Relaxed surfaces of RhInAu2 (P4/mmm)

Miller indices refer to the conventional cell with roughly a = 3.0 Å, c = 22.0 Å. A slab's termination, or an adsorbate's site, needn't be the most stable one. Unless it was free, the lattice is the bulk crystal's, which may come from another functional.

A (001) slab (12 Au, 6 In and 6 Rh atoms), relaxed in r2SCAN with the first 14 atoms held:
24
Lattice="3.1614 0 0 0 6.3227 0 0 0 34.9848" pbc="T T F"
Rh 1.581 1.581 12.403
Rh 1.581 4.742 12.403
In 0 0 13.977
In 0 3.161 13.977
Rh 1.581 1.581 15.55
Rh 1.581 4.742 15.55
Au 0 0 17.232
Au 0 3.161 17.232
Au 1.581 1.581 18.96
Au 1.581 4.742 18.96
Au 0 0 20.783
Au 0 3.161 20.783
In 1.581 1.581 22.643
In 1.581 4.742 22.643
Au 0 0 7.541
Au 1.581 1.739 8.953
Au 1.581 4.584 8.953
Au 0 0 10.68
Au 0 3.161 10.736
Rh 0 3.161 24.173
Rh 0 0 24.412
In 1.581 1.578 25.987
In 1.581 4.745 25.987
Au 0 3.161 27.647

A (001) slab (6 Au, 3 In and 3 Rh atoms), relaxed in r2SCAN with the first 6 atoms held:
12
Lattice="3.1614 0 0 0 3.1614 0 0 0 33.1257" pbc="T T F"
Rh 1.581 1.581 12.403
In 0 0 13.977
Rh 1.581 1.581 15.55
Au 0 0 17.232
Au 1.581 1.581 18.96
Au 0 0 20.783
Au 0 0 7.319
Au 1.581 1.581 9.013
Au 0 0 10.737
In 1.581 1.581 22.652
Rh 0 0 24.313
In 1.581 1.581 26.003
